Relaxed surfaces of Rh2FeSn (I4/mmm)

Miller indices refer to the conventional cell with roughly a = 4.1 Å, c = 7.0 Å. A slab's termination, or an adsorbate's site, needn't be the most stable one. Unless it was free, the lattice is the bulk crystal's, which may come from another functional.

A (102) slab (8 Fe, 16 Rh and 8 Sn atoms, net moment 34 μB), relaxed in r2SCAN:
32
Lattice="4.1345 0 0 0 10.8273 0 0 0 23.6816" pbc="T T F"
Sn 0 5.58 7.178
Fe 0 0.393 7.329
Rh 0 2.942 7.405
Rh 0 8.217 7.411
Sn 2.067 9.407 8.312
Rh 2.067 1.254 8.482
Fe 2.067 3.973 8.479
Rh 2.067 6.597 8.618
Fe 0 7.727 9.836
Rh 0 10.434 9.777
Sn 0 2.342 9.902
Rh 0 5.052 9.926
Fe 2.067 0.686 11.115
Rh 2.067 8.809 11.06
Rh 2.067 3.412 11.172
Sn 2.067 6.126 11.238
Sn 0 9.89 12.444
Rh 0 1.778 12.509
Fe 0 4.504 12.566
Rh 0 7.207 12.622
Rh 2.067 0.137 13.756
Sn 2.067 2.848 13.779
Fe 2.067 8.289 13.845
Rh 2.067 5.583 13.905
Rh 0 9.42 15.064
Fe 0 1.216 15.203
Rh 0 3.935 15.199
Sn 0 6.61 15.37
Rh 2.067 2.247 16.277
Rh 2.067 7.8 16.27
Fe 2.067 4.796 16.352
Sn 2.067 10.436 16.503
